Relaxed structures from a DFT study of N on Si's site at the quadruple Shockley stacking fault (4,4) on (0001) in SiC (P63mc); 4H polytype

They can include metastable forms, forms that only their symmetry keeps from distorting, and reference structures, such as a clean host or a free molecule. Many lattices were held, and may come from another functional. Learned potentials proposed many of the starting structures, and made any amorphous part.

A periodic cell with the fault and a point defect at one site (144 C, 1 N and 143 Si atoms, charge +1), relaxed in r2SCAN:
288
Lattice="9.2277 -5.3276 0 0 10.6552 0 0 0 30.1986" pbc="T T T"
Si 4.615 -2.664 0.006
Si 7.691 -2.664 0.007
Si 0.001 0 0.007
Si 3.077 0 0.007
Si 6.153 0 0.007
Si 1.539 2.664 0.007
Si 4.615 2.664 0.007
Si 7.69 2.664 0.006
Si 0.001 5.327 0.007
Si 3.077 5.327 0.007
Si 6.153 5.327 0.006
Si 1.539 7.991 0.007
C 4.615 -2.664 1.901
C 7.69 -2.664 1.901
C 0.001 0 1.902
C 3.077 0 1.901
C 6.152 0 1.902
C 1.539 2.664 1.901
C 4.615 2.664 1.902
C 7.69 2.664 1.901
C 0.001 5.328 1.901
C 3.077 5.327 1.902
C 6.153 5.328 1.901
C 1.539 7.992 1.901
Si 6.152 -3.552 2.524
Si 1.539 -0.888 2.525
Si 4.614 -0.888 2.525
Si 7.69 -0.888 2.525
Si 0.001 1.776 2.525
Si 3.077 1.776 2.525
Si 6.153 1.776 2.525
Si 1.538 4.44 2.525
Si 4.615 4.44 2.525
Si 7.69 4.44 2.525
Si 0.001 7.104 2.524
Si 3.077 7.104 2.524
C 6.152 -3.552 4.415
C 1.539 -0.888 4.416
C 4.614 -0.888 4.416
C 7.69 -0.888 4.415
C 0 1.776 4.416
C 3.076 1.776 4.415
C 6.152 1.776 4.416
C 1.538 4.44 4.416
C 4.615 4.44 4.416
C 7.69 4.44 4.415
C 0 7.104 4.415
C 3.076 7.103 4.415
Si 7.69 -4.44 5.043
Si 3.076 -1.777 5.045
Si 6.152 -1.776 5.043
Si 1.538 0.888 5.043
Si 4.615 0.888 5.043
Si 7.69 0.888 5.043
Si -0.001 3.552 5.045
Si 3.076 3.552 5.043
Si 6.153 3.552 5.045
Si 1.539 6.216 5.043
Si 4.614 6.216 5.043
Si 0.001 8.88 5.043
C 7.69 -4.439 6.941
C 6.152 -1.776 6.942
C 9.226 -1.775 6.945
C 1.538 0.888 6.942
C 4.615 0.888 6.942
C 7.69 0.888 6.941
C 3.076 3.552 6.942
C 6.154 3.553 6.946
C 1.538 6.215 6.941
C 4.614 6.215 6.942
C 0.001 8.879 6.942
C 3.076 8.877 6.945
Si 6.152 -3.552 7.56
Si 1.538 -0.889 7.561
Si 4.615 -0.889 7.561
Si 7.686 -0.886 7.565
Si -0.001 1.776 7.561
Si 3.076 1.776 7.559
Si 6.153 1.776 7.561
Si 1.538 4.441 7.561
Si 4.615 4.441 7.561
Si 7.694 4.442 7.565
Si 0 7.103 7.56
Si 3.076 7.099 7.565
C 6.152 -3.552 9.454
C 9.226 -3.55 9.457
C 4.613 -0.89 9.457
C 7.682 -0.883 9.464
C 3.076 1.776 9.453
C 6.153 1.778 9.457
C 1.536 4.44 9.457
C 4.616 4.44 9.457
C 7.698 4.444 9.464
C 0 7.104 9.454
C 3.076 7.094 9.464
C 1.539 9.765 9.457
Si 7.686 -2.661 10.077
Si 0.011 0.007 10.086
Si 3.076 -0.002 10.069
Si 6.141 0.007 10.086
Si 9.224 0.002 10.077
Si 1.537 2.665 10.069
Si 4.615 2.665 10.069
Si 7.694 2.666 10.077
Si 3.076 5.315 10.086
Si 6.156 5.33 10.077
Si 1.538 7.987 10.077
Si 4.614 7.987 10.077
C 7.683 -2.658 11.972
C 0.023 0.013 12.001
C 3.076 -0.005 11.963
C 6.128 0.014 12.001
C 9.219 0.003 11.972
C 1.534 2.666 11.963
C 4.618 2.666 11.963
C 7.696 2.67 11.972
C 3.076 5.301 12.001
C 6.16 5.33 11.972
C 1.54 7.983 11.972
C 4.612 7.983 11.972
Si 7.699 -4.432 12.595
Si 6.14 -1.772 12.594
Si 9.22 -1.771 12.587
Si 1.578 0.911 12.598
Si 4.574 0.911 12.598
Si 7.681 0.896 12.595
Si 3.076 3.506 12.598
Si 6.159 3.556 12.587
Si 1.535 6.204 12.594
Si 4.616 6.204 12.594
Si 0.011 8.883 12.595
Si 3.076 8.87 12.587
C 7.726 -4.428 14.482
C 9.212 -1.767 14.476
C 6.123 -1.75 14.482
C 7.653 0.899 14.482
C 1.701 0.982 14.539
C 4.451 0.982 14.539
C 3.076 3.364 14.539
C 6.167 3.56 14.476
C 1.546 6.178 14.482
C 4.605 6.178 14.482
C 0.028 8.906 14.482
C 3.076 8.862 14.476
Si 6.152 -3.552 15.117
Si 1.586 -0.877 15.129
Si 4.566 -0.877 15.129
Si 7.673 -0.878 15.116
Si 0.033 1.812 15.129
N 3.075 1.776 15.094
Si 6.118 1.811 15.129
Si 1.523 4.393 15.129
Si 4.628 4.393 15.129
Si 7.706 4.449 15.116
Si 0 7.104 15.117
Si 3.076 7.084 15.115
C 3.076 1.776 16.81
C 6.152 -3.552 16.999
C 9.223 -3.544 17.001
C 4.609 -0.897 17.001
C 7.686 -0.886 17.001
C 6.157 1.784 17.001
C 1.528 4.44 17.001
C 4.623 4.44 17.001
C 7.693 4.442 17.001
C 0 7.103 16.999
C 3.076 7.099 17.001
C 1.542 9.759 17.001
Si 7.687 -4.439 17.63
Si 6.152 -1.779 17.629
Si 9.221 -1.772 17.639
Si 1.531 0.884 17.575
Si 4.62 0.884 17.575
Si 7.692 0.889 17.629
Si 3.076 3.559 17.575
Si 6.158 3.556 17.639
Si 1.536 6.217 17.63
Si 4.616 6.217 17.629
Si -0.001 8.877 17.63
Si 3.076 8.871 17.639
C 7.691 -4.437 19.507
C 6.149 -1.777 19.506
C 9.225 -1.775 19.512
C 1.555 0.897 19.468
C 4.597 0.897 19.468
C 7.688 0.89 19.507
C 3.076 3.532 19.468
C 6.155 3.553 19.512
C 1.536 6.213 19.507
C 4.615 6.212 19.506
C 0.003 8.879 19.507
C 3.076 8.875 19.512
Si 7.687 -2.663 20.143
Si 0.006 0.003 20.124
Si 3.076 0 20.126
Si 6.145 0.003 20.124
Si 9.225 0.001 20.143
Si 1.538 2.663 20.126
Si 4.613 2.663 20.126
Si 7.692 2.665 20.143
Si 3.076 5.32 20.124
Si 6.154 5.328 20.143
Si 1.538 7.988 20.143
Si 4.614 7.988 20.143
C 7.688 -2.664 22.022
C 0.007 0.003 22.009
C 3.076 0.001 22.01
C 6.145 0.003 22.009
C 9.226 0 22.022
C 1.54 2.662 22.01
C 4.612 2.662 22.01
C 7.692 2.664 22.022
C 3.076 5.319 22.009
C 6.154 5.328 22.022
C 1.538 7.989 22.022
C 4.614 7.989 22.022
Si 1.54 -0.888 22.648
Si 4.612 -0.888 22.648
Si 7.686 -0.886 22.648
Si 0.002 1.777 22.648
Si 3.076 1.775 22.647
Si 6.151 1.777 22.648
Si 1.537 4.437 22.648
Si 4.615 4.437 22.648
Si 7.694 4.441 22.648
Si 3.076 7.098 22.648
Si 6.152 -3.553 22.655
Si 0 7.103 22.655
C 6.152 -3.552 24.535
C 1.539 -0.888 24.531
C 4.614 -0.888 24.531
C 7.688 -0.887 24.532
C 0.001 1.776 24.531
C 3.076 1.775 24.53
C 6.152 1.776 24.531
C 1.539 4.438 24.531
C 4.614 4.438 24.531
C 7.693 4.44 24.532
C 0.001 7.103 24.536
C 3.076 7.1 24.532
Si 7.691 -4.44 25.169
Si 6.151 -1.776 25.169
Si 1.539 0.888 25.168
Si 4.614 0.888 25.167
Si 7.689 0.888 25.169
Si 0 3.552 25.167
Si 3.076 3.55 25.168
Si 6.153 3.552 25.167
Si 1.538 6.214 25.169
Si 4.615 6.214 25.169
Si 0.002 8.879 25.169
Si 3.076 8.878 25.167
C 7.691 -4.44 27.059
C 3.077 -1.777 27.058
C 6.152 -1.776 27.059
C 1.539 0.887 27.059
C 4.614 0.887 27.058
C 7.69 0.888 27.059
C 0 3.551 27.058
C 3.077 3.551 27.058
C 6.153 3.551 27.058
C 1.539 6.214 27.059
C 4.615 6.214 27.059
C 0.001 8.879 27.059
Si 6.153 -3.552 27.686
Si 1.539 -0.889 27.686
Si 4.614 -0.889 27.686
Si 7.69 -0.888 27.686
Si 0.001 1.776 27.686
Si 3.077 1.775 27.686
Si 6.152 1.776 27.686
Si 1.539 4.439 27.686
Si 4.615 4.439 27.686
Si 7.691 4.439 27.686
Si 0.001 7.103 27.686
Si 3.077 7.103 27.687
C 6.153 -3.552 29.573
C 1.539 -0.888 29.573
C 4.615 -0.888 29.573
C 7.69 -0.888 29.573
C 0.001 1.776 29.573
C 3.077 1.776 29.573
C 6.152 1.776 29.573
C 1.539 4.439 29.573
C 4.615 4.439 29.573
C 7.691 4.44 29.573
C 0.001 7.103 29.573
C 3.077 7.103 29.573

A periodic cell with the fault and a point defect at one site (144 C, 1 N and 143 Si atoms, charge +1), relaxed in r2SCAN:
288
Lattice="9.2277 -5.3276 0 0 10.6552 0 0 0 30.1986" pbc="T T T"
Si 4.614 -2.665 0.005
Si 7.691 -2.665 0.006
Si 0.001 -0.001 0.006
Si 3.076 -0.001 0.006
Si 6.152 -0.001 0.005
Si 1.539 2.662 0.006
Si 4.614 2.662 0.006
Si 7.69 2.662 0.005
Si 0.001 5.326 0.005
Si 3.077 5.326 0.005
Si 6.153 5.326 0.005
Si 1.539 7.99 0.006
C 4.614 -2.665 1.898
C 7.69 -2.665 1.898
C 0.001 -0.001 1.898
C 3.076 -0.001 1.899
C 6.152 -0.001 1.898
C 1.539 2.663 1.899
C 4.614 2.663 1.898
C 7.69 2.663 1.898
C 0.001 5.327 1.898
C 3.077 5.327 1.898
C 6.152 5.327 1.898
C 1.539 7.99 1.898
Si 6.152 -3.553 2.524
Si 1.539 -0.889 2.524
Si 4.615 -0.889 2.524
Si 7.69 -0.889 2.524
Si 0.001 1.775 2.524
Si 3.077 1.775 2.524
Si 6.152 1.775 2.524
Si 1.539 4.439 2.524
Si 4.615 4.439 2.524
Si 7.69 4.439 2.524
Si 0.001 7.102 2.524
Si 3.077 7.102 2.524
C 6.152 -3.553 4.412
C 1.538 -0.889 4.413
C 4.615 -0.889 4.412
C 7.69 -0.889 4.412
C 0 1.775 4.413
C 3.077 1.775 4.413
C 6.152 1.775 4.412
C 1.539 4.439 4.412
C 4.614 4.439 4.412
C 7.69 4.439 4.412
C 0 7.102 4.412
C 3.077 7.102 4.412
Si 7.69 -4.441 5.043
Si 3.077 -1.777 5.043
Si 6.153 -1.777 5.043
Si 1.538 0.887 5.043
Si 4.615 0.887 5.043
Si 7.69 0.887 5.043
Si 0 3.551 5.043
Si 3.077 3.551 5.043
Si 6.152 3.551 5.043
Si 1.539 6.215 5.043
Si 4.614 6.215 5.043
Si 0 8.878 5.043
C 3.077 -1.777 6.94
C 6.153 -1.777 6.94
C 1.538 0.887 6.939
C 4.615 0.887 6.94
C 7.69 0.887 6.94
C 0 3.551 6.94
C 3.076 3.551 6.94
C 6.152 3.55 6.94
C 1.538 6.215 6.94
C 4.614 6.215 6.94
C 7.69 6.214 6.94
C 0 8.878 6.94
Si 6.152 -3.553 7.562
Si 4.615 -0.889 7.561
Si 7.69 -0.889 7.562
Si 0 1.775 7.56
Si 3.077 1.775 7.56
Si 6.153 1.775 7.562
Si 1.538 4.439 7.561
Si 4.615 4.439 7.562
Si 7.689 4.438 7.561
Si 0 7.102 7.562
Si 3.076 7.102 7.562
Si 1.538 9.766 7.56
C 6.151 -3.552 9.457
C 1.538 -0.889 9.453
C 4.615 -0.889 9.454
C 7.689 -0.889 9.457
C 0 1.775 9.453
C 3.076 1.775 9.453
C 6.153 1.776 9.457
C 1.538 4.44 9.454
C 4.615 4.439 9.457
C 7.689 4.438 9.454
C 0.001 7.102 9.457
C 3.076 7.102 9.457
Si 7.69 -2.665 10.077
Si 3.077 -0.001 10.072
Si 6.151 0 10.079
Si 1.538 2.664 10.072
Si 4.614 2.663 10.077
Si 7.692 2.663 10.079
Si 0 5.325 10.079
Si 3.076 5.325 10.079
Si 6.153 5.328 10.079
Si 9.227 5.326 10.072
Si 1.538 7.991 10.077
Si 4.613 7.991 10.079
C 7.69 -2.665 11.974
C 0 -0.001 11.967
C 3.076 -0.001 11.967
C 6.149 0.002 11.977
C 1.538 2.664 11.967
C 4.614 2.663 11.974
C 7.693 2.664 11.978
C 0 5.323 11.977
C 3.077 5.323 11.978
C 6.155 5.329 11.977
C 1.538 7.991 11.974
C 4.611 7.992 11.977
Si 7.695 -4.438 12.595
Si 3.072 -1.773 12.595
Si 6.151 -1.776 12.593
Si 1.538 0.887 12.568
Si 4.609 0.889 12.595
Si 7.69 0.887 12.596
Si 0.001 3.545 12.595
Si 3.075 3.545 12.595
Si 6.153 3.551 12.593
Si 1.538 6.214 12.592
Si 4.614 6.215 12.596
Si 0.005 8.883 12.595
C 7.704 -4.439 14.5
C 3.068 -1.765 14.5
C 6.153 -1.777 14.485
C 1.538 0.887 14.455
C 4.6 0.889 14.5
C 7.69 0.887 14.492
C 0.006 3.538 14.5
C 3.071 3.538 14.5
C 6.151 3.55 14.485
C 1.538 6.217 14.485
C 4.614 6.215 14.492
C 0.009 8.89 14.5
Si 6.161 -3.553 15.11
Si 4.618 -0.891 15.113
Si 7.695 -0.896 15.109
Si 1.538 -0.847 15.116
Si 0.036 1.754 15.117
Si 3.04 1.754 15.117
Si 6.143 1.774 15.109
Si 1.538 4.443 15.113
Si 4.609 4.432 15.11
Si 7.686 4.437 15.113
Si 0.004 7.111 15.109
Si 3.073 7.111 15.11
C 6.191 -3.561 17.003
C 4.63 -0.897 17.007
C 7.717 -0.917 17.003
C 6.114 1.766 17.003
C 4.587 4.41 17.003
C 7.674 4.43 17.007
C 1.538 4.457 17.007
C 0.012 7.141 17.003
C 3.065 7.141 17.003
C 1.539 -0.694 17.065
C 0.169 1.678 17.066
C 2.908 1.678 17.066
Si 6.168 -1.786 17.634
Si 3.087 -1.732 17.646
N 1.538 0.887 17.628
Si 4.581 0.856 17.645
Si 7.69 0.888 17.629
Si 0.044 3.538 17.645
Si 3.033 3.538 17.646
Si 6.136 3.542 17.634
Si 9.218 3.596 17.645
Si 1.538 6.234 17.634
Si 4.614 6.215 17.629
Si 7.724 6.184 17.645
C 1.538 0.887 19.31
C 6.156 -1.778 19.512
C 4.618 0.887 19.512
C 7.69 0.888 19.507
C 6.149 3.55 19.512
C 9.226 3.548 19.512
C -0.001 3.555 19.512
C 3.078 3.555 19.512
C 1.538 6.219 19.512
C 4.614 6.215 19.507
C 7.687 6.214 19.512
C 3.079 8.876 19.512
Si 4.619 -2.667 20.142
Si 7.69 -2.664 20.144
Si 3.082 -0.003 20.092
Si 6.157 -0.003 20.142
Si 1.538 2.669 20.092
Si 4.615 2.664 20.144
Si 7.685 2.661 20.142
Si 0 5.333 20.142
Si 3.076 5.333 20.142
Si 6.147 5.325 20.142
Si 9.223 5.324 20.092
Si 1.538 7.99 20.144
C 7.69 -2.664 22.021
C 0.019 0.01 21.983
C 3.058 0.01 21.983
C 6.152 0.001 22.019
C 1.539 2.642 21.983
C 4.615 2.663 22.021
C 7.692 2.663 22.019
C -0.001 5.326 22.019
C 3.078 5.325 22.019
C 6.153 5.329 22.019
C 1.538 7.99 22.021
C 4.612 7.991 22.019
Si 1.539 -0.888 22.641
Si 4.608 -0.885 22.636
Si 0.001 1.775 22.641
Si 3.076 1.775 22.641
Si 1.538 4.432 22.636
Si 7.696 4.443 22.636
Si 6.151 -3.551 22.654
Si 7.689 -0.888 22.654
Si 6.153 1.777 22.654
Si 4.616 4.439 22.654
Si 0.001 7.102 22.654
Si 3.076 7.101 22.654
C 6.152 -3.552 24.532
C 1.539 -0.887 24.523
C 4.608 -0.885 24.521
C 7.689 -0.889 24.532
C 0.002 1.774 24.523
C 3.075 1.774 24.523
C 6.153 1.776 24.532
C 1.539 4.431 24.521
C 4.616 4.439 24.532
C 7.697 4.443 24.521
C 0.001 7.101 24.532
C 3.076 7.101 24.532
Si 7.692 -4.439 25.165
Si 6.149 -1.775 25.165
Si 1.539 0.887 25.165
Si 4.613 0.889 25.165
Si 7.69 0.887 25.17
Si 0 3.549 25.165
Si 3.077 3.549 25.165
Si 6.156 3.553 25.165
Si 1.539 6.21 25.165
Si 4.615 6.215 25.17
Si 0.003 8.879 25.165
Si 3.075 8.879 25.165
C 7.691 -4.441 27.054
C 3.076 -1.777 27.054
C 6.15 -1.776 27.054
C 1.539 0.887 27.054
C 4.614 0.887 27.054
C 7.691 0.887 27.057
C 0.001 3.549 27.054
C 3.077 3.549 27.054
C 6.155 3.552 27.054
C 1.539 6.212 27.054
C 4.615 6.214 27.057
C 0.001 8.878 27.054
Si 6.152 -3.552 27.685
Si 1.539 -0.889 27.685
Si 4.613 -0.889 27.685
Si 7.69 -0.889 27.685
Si 0.001 1.774 27.685
Si 3.076 1.774 27.685
Si 6.153 1.775 27.685
Si 1.539 4.437 27.685
Si 4.615 4.438 27.685
Si 7.692 4.439 27.685
Si 0.001 7.102 27.685
Si 3.076 7.102 27.685
C 6.153 -3.553 29.569
C 1.539 -0.889 29.569
C 4.614 -0.889 29.569
C 7.69 -0.89 29.569
C 0.001 1.774 29.569
C 3.076 1.775 29.57
C 6.152 1.775 29.569
C 1.539 4.438 29.569
C 4.615 4.438 29.569
C 7.691 4.439 29.569
C 0.001 7.102 29.569
C 3.076 7.102 29.569

A periodic cell with the fault and a point defect at one site (144 C, 1 N and 143 Si atoms, charge +1), relaxed in r2SCAN:
288
Lattice="9.2277 -5.3276 0 0 10.6552 0 0 0 30.1986" pbc="T T T"
Si 9.227 -5.328 0.007
Si 4.613 -2.664 0.008
Si 7.689 -2.664 0.007
Si 3.075 0 0.007
Si 6.151 0 0.008
Si 9.227 0 0.008
Si 1.537 2.663 0.007
Si 4.613 2.664 0.007
Si 7.689 2.663 0.008
Si 3.075 5.327 0.008
Si 6.151 5.327 0.008
Si 1.537 7.991 0.007
C 4.613 -2.664 1.905
C 7.689 -2.664 1.904
C -0.001 0 1.904
C 3.075 0 1.904
C 6.151 0 1.905
C 1.537 2.663 1.904
C 4.614 2.664 1.904
C 7.69 2.663 1.905
C -0.001 5.327 1.905
C 3.076 5.327 1.905
C 6.151 5.328 1.905
C 1.537 7.991 1.904
Si 6.151 -3.551 2.526
Si 1.537 -0.888 2.525
Si 4.613 -0.888 2.525
Si 7.688 -0.889 2.526
Si -0.001 1.776 2.525
Si 3.075 1.776 2.525
Si 6.151 1.776 2.526
Si 1.537 4.439 2.525
Si 4.614 4.439 2.526
Si 7.689 4.44 2.526
Si 0 7.103 2.526
Si 3.075 7.103 2.526
C 6.151 -3.55 4.42
C 1.538 -0.889 4.418
C 4.612 -0.888 4.418
C 7.688 -0.889 4.42
C -0.001 1.776 4.418
C 3.076 1.776 4.418
C 6.152 1.777 4.42
C 1.538 4.438 4.418
C 4.615 4.439 4.42
C 7.69 4.44 4.418
C 0.001 7.102 4.42
C 3.074 7.102 4.42
Si 7.689 -4.44 5.045
Si 3.076 -1.777 5.045
Si 6.148 -1.774 5.048
Si 1.538 0.888 5.042
Si 4.614 0.888 5.044
Si 7.689 0.888 5.045
Si -0.001 3.552 5.045
Si 3.076 3.552 5.044
Si 6.155 3.553 5.048
Si 1.538 6.211 5.048
Si 4.614 6.215 5.045
Si 0 8.878 5.045
C 7.688 -4.438 6.945
C 9.225 -1.776 6.945
C 1.538 0.888 6.942
C 4.615 0.89 6.945
C 7.69 0.888 6.943
C 3.079 3.551 6.945
C 4.614 6.215 6.943
C 0.002 8.877 6.945
C 3.075 8.877 6.946
C 6.143 -1.771 6.953
C 6.16 3.556 6.953
C 1.538 6.206 6.953
Si 9.226 -3.551 7.555
Si 6.148 -3.549 7.564
Si 4.602 -0.881 7.573
Si 7.685 -0.886 7.564
Si 3.077 1.776 7.555
Si 6.155 1.778 7.563
Si 1.538 4.426 7.572
Si 4.618 4.442 7.564
Si 7.701 4.446 7.573
Si 0 7.099 7.564
Si 3.076 7.099 7.564
Si 1.538 9.766 7.555
C 9.224 -3.55 9.449
C 3.08 1.778 9.449
C 1.538 9.763 9.449
C 6.146 -3.546 9.457
C 4.59 -0.874 9.487
C 7.682 -0.886 9.457
C 6.158 1.782 9.457
C 1.538 4.412 9.487
C 4.623 4.442 9.457
C 7.714 4.453 9.487
C 0.003 7.095 9.457
C 3.074 7.095 9.457
Si 7.683 -2.66 10.074
Si 0.042 0.024 10.086
Si 3.035 0.023 10.086
Si 6.143 0.008 10.08
Si 9.225 -0.011 10.08
Si 1.538 2.616 10.086
Si 4.621 2.668 10.074
Si 7.701 2.667 10.08
Si 3.079 5.316 10.08
Si 6.161 5.335 10.08
Si 1.538 7.983 10.074
Si 4.603 7.995 10.08
C 7.678 -2.657 11.965
C 4.588 -2.639 11.967
C 6.118 0.01 11.967
C 0.16 0.092 12.03
C 2.917 0.092 12.03
C 1.538 2.48 12.029
C 4.627 2.671 11.965
C 7.717 2.689 11.967
C 0.009 5.292 11.967
C 3.068 5.292 11.967
C 6.187 5.338 11.967
C 1.539 7.976 11.965
Si 7.723 -4.409 12.61
Si 6.137 -1.767 12.595
Si 9.218 -1.819 12.61
N 1.539 0.888 12.594
Si 4.582 0.918 12.609
Si 7.69 0.888 12.598
Si 3.086 3.508 12.609
Si 6.168 3.56 12.595
Si 1.538 6.198 12.595
Si 4.614 6.216 12.598
Si 0.043 8.892 12.61
Si 3.034 8.892 12.61
C 1.539 0.888 14.276
C 7.686 -4.438 14.476
C 6.15 -1.775 14.474
C 9.225 -1.773 14.475
C 4.619 0.889 14.476
C 7.691 0.888 14.476
C 3.08 3.555 14.475
C 6.155 3.553 14.474
C 1.539 6.212 14.474
C 4.615 6.215 14.475
C 0 8.875 14.476
C 3.078 8.875 14.476
Si 6.148 -3.548 15.112
Si 9.224 -3.549 15.061
Si 4.616 -0.889 15.109
Si 7.685 -0.886 15.112
Si 3.081 1.778 15.061
Si 6.157 1.779 15.112
Si 1.539 4.44 15.109
Si 4.62 4.441 15.112
Si 7.69 4.439 15.109
Si 0.002 7.098 15.112
Si 3.076 7.097 15.112
Si 1.539 9.762 15.061
C 6.154 -3.552 16.995
C 1.539 -0.87 16.959
C 4.617 -0.889 16.991
C 7.691 -0.889 16.995
C 0.017 1.766 16.959
C 3.06 1.766 16.959
C 6.151 1.775 16.995
C 1.539 4.442 16.991
C 4.614 4.438 16.995
C 7.689 4.438 16.991
C 0.001 7.104 16.995
C 3.076 7.104 16.995
Si 7.695 -4.442 17.613
Si 3.076 -1.771 17.613
Si 6.154 -1.777 17.626
Si 1.539 0.888 17.616
Si 4.61 0.886 17.613
Si 7.691 0.887 17.627
Si 0.005 3.548 17.613
Si 3.073 3.548 17.613
Si 6.151 3.551 17.626
Si 1.539 6.217 17.626
Si 4.615 6.215 17.627
Si 0.001 8.884 17.613
C 7.694 -4.438 19.497
C 3.072 -1.774 19.497
C 6.151 -1.775 19.505
C 1.538 0.887 19.497
C 4.61 0.89 19.497
C 7.69 0.887 19.506
C 0 3.547 19.497
C 3.076 3.547 19.497
C 6.153 3.552 19.505
C 1.539 6.214 19.505
C 4.614 6.215 19.506
C 0.004 8.881 19.497
Si 4.612 -2.663 20.135
Si 7.69 -2.664 20.135
Si 0.002 0 20.133
Si 3.075 0 20.133
Si 6.15 0.001 20.135
Si 1.538 2.662 20.133
Si 4.614 2.663 20.135
Si 7.692 2.664 20.135
Si 0 5.325 20.135
Si 3.077 5.325 20.135
Si 6.154 5.329 20.135
Si 1.538 7.991 20.135
C 4.612 -2.663 22.018
C 7.69 -2.664 22.018
C 0 0 22.017
C 3.075 0 22.017
C 6.15 0.001 22.018
C 1.538 2.663 22.017
C 4.614 2.663 22.018
C 7.691 2.664 22.018
C 0 5.325 22.018
C 3.076 5.325 22.018
C 6.153 5.328 22.018
C 1.538 7.991 22.018
Si 6.151 -3.551 22.649
Si 1.538 -0.889 22.649
Si 4.613 -0.888 22.65
Si 7.689 -0.888 22.649
Si 0 1.776 22.649
Si 3.076 1.775 22.649
Si 6.152 1.776 22.649
Si 1.538 4.438 22.65
Si 4.615 4.439 22.649
Si 7.691 4.44 22.65
Si 0 7.102 22.649
Si 3.075 7.102 22.649
C 6.151 -3.552 24.534
C 1.537 -0.888 24.534
C 4.613 -0.888 24.535
C 7.689 -0.888 24.534
C -0.001 1.776 24.534
C 3.075 1.775 24.534
C 6.151 1.776 24.534
C 1.537 4.439 24.535
C 4.614 4.439 24.534
C 7.69 4.44 24.535
C 0 7.103 24.534
C 3.075 7.103 24.534
Si 7.689 -4.44 25.168
Si 6.151 -1.776 25.169
Si 9.227 -1.776 25.169
Si 1.537 0.888 25.169
Si 4.613 0.888 25.168
Si 7.689 0.888 25.168
Si 3.076 3.551 25.168
Si 6.152 3.552 25.169
Si 1.537 6.215 25.169
Si 4.613 6.215 25.168
Si 0 8.879 25.169
Si 3.075 8.879 25.168
C 7.689 -4.44 27.061
C 3.075 -1.776 27.061
C 6.151 -1.776 27.061
C 9.227 -1.776 27.061
C 1.537 0.888 27.061
C 4.613 0.888 27.061
C 7.689 0.888 27.061
C 3.075 3.551 27.061
C 6.151 3.552 27.062
C 9.227 3.551 27.061
C 1.537 6.215 27.061
C 4.613 6.215 27.061
Si 6.151 -3.552 27.687
Si 9.227 -3.552 27.687
Si 1.537 -0.888 27.687
Si 4.613 -0.888 27.687
Si 7.689 -0.888 27.687
Si 3.075 1.776 27.687
Si 6.151 1.776 27.687
Si 9.227 1.775 27.687
Si 1.537 4.439 27.687
Si 4.613 4.439 27.687
Si 7.689 4.439 27.687
Si 3.075 7.103 27.687
C 6.151 -3.552 29.576
C 9.227 -3.552 29.576
C 1.537 -0.888 29.576
C 4.613 -0.888 29.576
C 7.689 -0.888 29.576
C 3.075 1.776 29.576
C 6.151 1.776 29.576
C 1.537 4.439 29.576
C 4.613 4.439 29.576
C 7.689 4.439 29.576
C -0.001 7.103 29.576
C 3.075 7.103 29.576
